Relaxed surfaces of CoBe (Pm-3m)

Miller indices refer to the conventional cell with roughly a = 2.6 Å. A slab's termination, or an adsorbate's site, needn't be the most stable one. Unless it was free, the lattice is the bulk crystal's, which may come from another functional.

A (100) slab (6 Be and 6 Co atoms, net moment 3.4 μB), relaxed in r2SCAN with the first 4 atoms held:
12
Lattice="2.5728 0 0 0 2.5728 0 0 0 28.1704" pbc="T T F"
Be 1.286 1.286 12.156
Co 0 0 13.442
Be 1.286 1.286 14.728
Co 0 0 16.015
Be 1.286 1.286 7.187
Co 0 0 8.288
Be 1.286 1.286 9.568
Co 0 0 10.878
Be 1.286 1.286 17.307
Co 0 0 18.586
Be 1.286 1.286 19.842
Co 0 0 21.266

A (110) slab (7 Be and 7 Co atoms, net moment 5.9 μB), relaxed in r2SCAN:
14
Lattice="2.5728 0 0 0 3.6385 0 0 0 24.9354" pbc="T T F"
Be 1.286 1.819 6.79
Co 0 0 7.083
Co 0 1.819 8.656
Be 1.286 0 8.948
Be 1.286 1.819 10.53
Co 0 0 10.665
Be 1.286 0 12.468
Co 0 1.819 12.468
Co 0 0 14.27
Be 1.286 1.819 14.405
Be 1.286 0 15.988
Co 0 1.819 16.28
Co 0 0 17.853
Be 1.286 1.819 18.145

A (210) slab (18 Be and 18 Co atoms, net moment 14.7 μB), relaxed in r2SCAN:
36
Lattice="2.5728 0 0 0 11.5059 0 0 0 24.3753" pbc="T T F"
Co 0 11.339 7.054
Be 1.286 1.668 7.566
Be 1.286 7.574 7.611
Co 0 9.298 8.026
Co 0 3.438 8.343
Be 1.286 5.391 8.578
Be 1.286 10.957 8.856
Co 0 6.981 9.174
Co 0 1.175 9.254
Be 1.286 8.668 9.832
Be 1.286 2.747 10.109
Co 0 4.596 10.339
Co 0 10.343 10.488
Be 1.286 6.376 10.865
Be 1.286 0.577 10.982
Co 0 8.05 11.587
Co 0 2.264 11.762
Be 1.286 4.027 12.188
Be 1.286 9.78 12.188
Co 0 5.79 12.613
Co 0 0.004 12.788
Be 1.286 7.477 13.393
Be 1.286 1.678 13.511
Co 0 9.217 13.887
Co 0 3.458 14.036
Be 1.286 5.307 14.267
Be 1.286 10.892 14.543
Co 0 6.88 15.121
Co 0 1.073 15.201
Be 1.286 8.603 15.52
Be 1.286 2.663 15.798
Co 0 4.616 16.033
Co 0 10.262 16.349
Be 1.286 0.48 16.764
Be 1.286 6.386 16.809
Co 0 8.221 17.321

A (310) slab (13 Be and 13 Co atoms, net moment 10.6 μB), relaxed in r2SCAN:
26
Lattice="2.5728 0 0 0 8.1359 0 0 0 23.7831" pbc="T T F"
Be 1.286 4.066 7.058
Co 0 7.945 7.112
Be 1.286 1.764 7.703
Co 0 5.716 7.67
Co 0 3.252 8.52
Be 1.286 7.164 8.775
Co 0 0.766 9.238
Be 1.286 4.841 9.38
Be 1.286 2.357 10.096
Co 0 6.408 10.288
Be 1.286 8.102 10.888
Co 0 3.979 11.084
Co 0 1.627 11.892
Be 1.286 5.695 11.892
Co 0 7.411 12.699
Be 1.286 3.288 12.895
Co 0 4.982 13.495
Be 1.286 0.897 13.687
Be 1.286 6.549 14.403
Co 0 2.488 14.545
Be 1.286 4.226 15.008
Co 0 0.002 15.263
Be 1.286 1.49 16.08
Co 0 5.674 16.113
Co 0 3.446 16.671
Be 1.286 7.324 16.725
